Relaxed surfaces of Sc2SeS2 (Immm)

Miller indices refer to the conventional cell with roughly a = 3.8 Å, b = 5.1 Å, c = 11.9 Å. A slab's termination, or an adsorbate's site, needn't be the most stable one. Unless it was free, the lattice is the bulk crystal's, which may come from another functional.

A (011) slab (4 S, 4 Sc and 2 Se atoms), relaxed in r2SCAN:
10
Lattice="3.7652 0 0 1.8826 6.4575 0 0 0 22.5035" pbc="T T F"
S 1.883 5.085 7.503
Sc 3.765 3.733 8.409
Se 1.883 1.787 8.676
Sc 3.765 0.073 9.563
S 3.765 5.014 10.505
S 3.765 1.057 11.999
Sc 3.765 5.998 12.94
Se 1.883 4.284 13.827
Sc 3.765 2.338 14.094
S 1.883 0.986 15.001

A (011) slab with H2O added as an adsorbate (2 H, 1 O, 8 S, 8 Sc and 4 Se atoms), relaxed in r2SCAN with the first 10 atoms held:
23
Lattice="1.8826 6.4575 0 -7.5304 0 0 0 0 22.5035" pbc="T T F"
S -5.648 5.085 6.253
S -1.883 5.085 6.253
Sc -3.765 3.733 7.159
Sc 0 3.733 7.159
Se -5.648 1.787 7.426
Se -1.883 1.787 7.426
Sc -3.765 0.073 8.313
Sc 0 0.073 8.313
S -3.765 5.014 9.255
S 0 5.014 9.255
S 0.005 1.03 10.747
S -3.769 1.053 10.808
Sc -3.746 5.969 11.672
Sc -0.016 5.987 11.68
Se -5.667 4.211 12.486
Se -1.86 4.224 12.514
Sc 0.004 2.289 12.831
Sc -3.772 2.292 13.054
S -5.697 0.881 13.794
S -1.835 0.91 13.793
O -3.787 3.398 15.041
H -4.517 4.034 15.002
H -2.988 3.943 15.091
